Relaxed crystal structures

Li2ZrO3 (C2/c), no spin, relaxed in r2SCAN:
{"group": "C2/c", "cell": {"a": 5.37, "b": 9.034, "c": 5.396, "beta": 112.02}, "sites": [["Zr", "4e", 0, 0.0913, 0.25], ["Li", "4e", 0, 0.425, 0.25], ["Li", "4e", 0, 0.7413, 0.25], ["O", "4d", 0.25, 0.25, 0.5], ["O", "8f", 0.269, 0.5757, 0.4873]]}

Na2ZrO3 (C2/m), no spin, relaxed in r2SCAN:
{"group": "C2/m", "cell": {"a": 5.627, "b": 9.719, "c": 5.773, "beta": 109.44}, "sites": [["Zr", "4g", 0, 0.1676, 0], ["Na", "2b", 0, 0.5, 0], ["Na", "2c", 0, 0, 0.5], ["Na", "4h", 0, 0.3418, 0.5], ["O", "4i", 0.2027, 0, 0.2139], ["O", "8j", 0.2569, 0.3152, 0.2113]]}

Ca2Zr3O8 (C2/m), relaxed in SCAN:
{"group": "C2/m", "cell": {"a": 11.259, "b": 6.505, "c": 5.42, "beta": 111.16}, "sites": [["Ca", "4i", 0.2802, 0, 0.8496], ["Zr", "2a", 0, 0, 0], ["Zr", "4h", 0, 0.2637, 0.5], ["O", "4i", 0.1022, 0, 0.4136], ["O", "4i", 0.3969, 0, 0.5698], ["O", "8j", 0.1113, 0.2185, 0.8971]]}
